Relaxed structures from a DFT study of the aqueous equilibrium [Si(OH)4] + C2H5NO2 ⇌ [Si(C2H4NO2)(OH)3] + H2O; ligand, in any protonation state: acetohydroxamate

They can include metastable forms and fragments. Learned potentials proposed many of the starting structures.

A dissolved species (2 C, 7 H, 1 N, 5 O and 1 Si atoms, singlet), relaxed in B3LYP-D4 in a continuum of water:
16
pbc="F F F"
Si 1.197 1.278 -0.574
C -1.617 -2.015 0.772
C -0.706 -0.944 0.255
O 0.51 -1.116 0.023
N -1.241 0.262 0.049
O -0.485 1.29 -0.456
H -1.221 -2.38 1.731
H -1.611 -2.854 0.059
H -2.646 -1.657 0.91
O 1.942 1.091 0.871
O 1.794 0.461 -1.856
O 1.487 2.822 -1.032
H -2.218 0.51 0.189
H 1.847 0.22 1.287
H 1.666 -0.499 -1.827
H 1.301 3.532 -0.401

A dissolved species (2 C, 7 H, 1 N, 5 O and 1 Si atoms, singlet), relaxed in B3LYP-D4 in a continuum of water:
16
pbc="F F F"
Si -0.883 1.341 -0.894
C 1.172 -1.924 1.484
C 0.52 -0.814 0.719
O -0.612 -0.354 0.987
N 1.199 -0.302 -0.309
O 0.687 0.743 -1.038
H 0.52 -2.81 1.444
H 2.164 -2.178 1.086
H 1.264 -1.617 2.537
O -1.146 2.289 0.409
O -0.891 2.459 -2.091
O -2.036 0.252 -1.298
H 2.132 -0.581 -0.604
H -0.822 2.156 -3.008
H -2.146 -0.491 -0.685
H -1.122 1.83 1.263

A dissolved species (2 C, 7 H, 1 N, 5 O and 1 Si atoms, singlet), relaxed in B3LYP-D4 in a continuum of water:
16
pbc="F F F"
Si 0.531 -0.203 -1.393
C -1.354 0.04 2.317
C -0.488 0.045 1.112
O -0.86 -0.393 -0.025
N 0.744 0.509 1.14
O 1.428 0.438 -0.044
H -0.838 0.471 3.184
H -1.649 -0.998 2.536
H -2.267 0.615 2.1
O 0.384 -1.846 -1.566
O 1.861 -0.035 -2.419
O -0.487 0.827 -2.205
H 1.25 0.895 1.936
H 0.977 -2.217 -2.237
H 2.117 0.871 -2.641
H -1.35 0.98 -1.795

A dissolved species (2 C, 7 H, 1 N, 5 O and 1 Si atoms, singlet), relaxed in B3LYP-D4 in a continuum of water:
16
pbc="F F F"
Si 0.475 1.885 0.322
C -0.745 -2.603 -0.589
C 0.046 -1.325 -0.575
O 0.567 -0.843 -1.595
N 0.122 -0.712 0.626
O 0.977 0.358 0.825
H -0.081 -3.414 -0.925
H -1.559 -2.504 -1.323
H -1.162 -2.857 0.394
O -0.909 2.317 1.061
O 1.654 2.896 0.778
O 0.352 1.857 -1.295
H -0.19 -1.151 1.491
H -1.755 1.934 0.782
H 1.705 3.206 1.696
H 0.504 0.956 -1.671

A dissolved species with 12 outer waters (2 C, 31 H, 1 N, 17 O and 1 Si atoms, singlet), relaxed in B3LYP-D4 in a continuum of water:
52
pbc="F F F"
Si -1.174 0.223 -0.198
C -3.658 0.245 3.143
C -2.602 0.336 2.106
O -2.833 0.238 0.853
N -1.339 0.523 2.414
O -0.488 0.571 1.347
H -3.237 0.349 4.151
H -4.166 -0.726 3.049
H -4.402 1.037 2.966
O -1.527 -1.352 -0.535
O 0.399 0.372 -0.816
O -1.855 1.397 -1.165
H -0.853 0.515 3.325
H -0.912 -1.861 -1.14
H 0.534 0.443 -1.792
H -2.797 1.57 -1.017
O -0.076 -2.849 -2.165
H -0.141 -2.411 -3.046
H 0.885 -2.878 -1.944
O -0.43 -1.429 -4.509
H 0.066 -0.619 -4.237
H 0.02 -1.748 -5.305
O 2.248 -1.113 0.636
H 1.717 -1.562 1.342
H 1.595 -0.587 0.117
O 0.866 -2.24 2.721
H -0.049 -2.461 2.426
H 0.776 -1.456 3.303
O -1.663 -2.871 1.762
H -1.677 -2.397 0.896
H -1.732 -3.811 1.537
O 0.801 0.243 4.12
H 1.511 0.643 3.551
H 1.08 0.379 5.038
O 0.285 3.274 -3.907
H 1.021 3.842 -4.182
H 0.062 3.561 -2.983
O -0.434 3.802 -1.327
H 0.352 3.563 -0.789
H -1.001 3.001 -1.26
O 2.586 -2.892 -1.412
H 2.854 -3.759 -1.072
H 2.541 -2.302 -0.616
O 2.699 1.105 2.343
H 2.358 1.78 1.718
H 2.695 0.29 1.793
O 0.942 0.691 -3.463
H 1.898 0.59 -3.587
H 0.744 1.642 -3.681
O 1.706 2.605 0.121
H 1.295 1.77 -0.217
H 2.508 2.722 -0.412

A dissolved species with 12 outer waters (2 C, 31 H, 1 N, 17 O and 1 Si atoms, singlet), relaxed in B3LYP-D4 in a continuum of water:
52
pbc="F F F"
Si -0.427 -0.28 -0.518
C -4.417 -1.94 1.555
C -3.2 -2.012 0.674
O -2.445 -3.011 0.675
N -2.981 -0.933 -0.081
O -1.922 -0.915 -0.963
H -4.093 -2.044 2.602
H -5.074 -2.79 1.317
H -4.972 -1.001 1.435
O -0.374 -0.115 1.095
O 0.637 -1.338 -1.146
O -0.143 1.145 -1.235
H -3.598 -0.096 -0.135
H -0.316 -0.954 1.658
H 0.355 -2.303 -1.103
H -0.281 2.002 -0.735
O -3.014 3.275 1.096
H -2.068 3.321 0.816
H -2.986 3.032 2.034
O -0.26 -2.364 2.422
H 0.587 -2.808 2.165
H -0.967 -2.827 1.932
O 3.085 -1.406 0.146
H 2.21 -1.36 -0.302
H 3.713 -1.262 -0.599
O -0.399 3.325 0.239
H -0.024 4.154 -0.097
H 0.204 3.014 0.973
O 3.334 1.361 0.738
H 3.277 0.381 0.713
H 3.125 1.606 -0.193
O 1.057 2.068 2.098
H 0.524 1.267 1.905
H 1.921 1.867 1.655
O 2.578 1.611 -1.933
H 2.644 2.425 -2.485
H 1.621 1.44 -1.811
O 4.415 -0.456 -2.109
H 3.746 0.268 -2.151
H 4.277 -0.975 -2.915
O -0.335 -3.774 -0.883
H -1.13 -3.518 -0.35
H 0.218 -4.291 -0.277
O -4.436 1.427 -0.323
H -4.446 1.729 -1.244
H -3.915 2.112 0.168
O 2.86 3.882 -3.476
H 2.657 4.692 -2.982
H 2.256 3.906 -4.236
O 2.18 -3.452 1.762
H 2.124 -4.276 1.253
H 2.619 -2.808 1.157
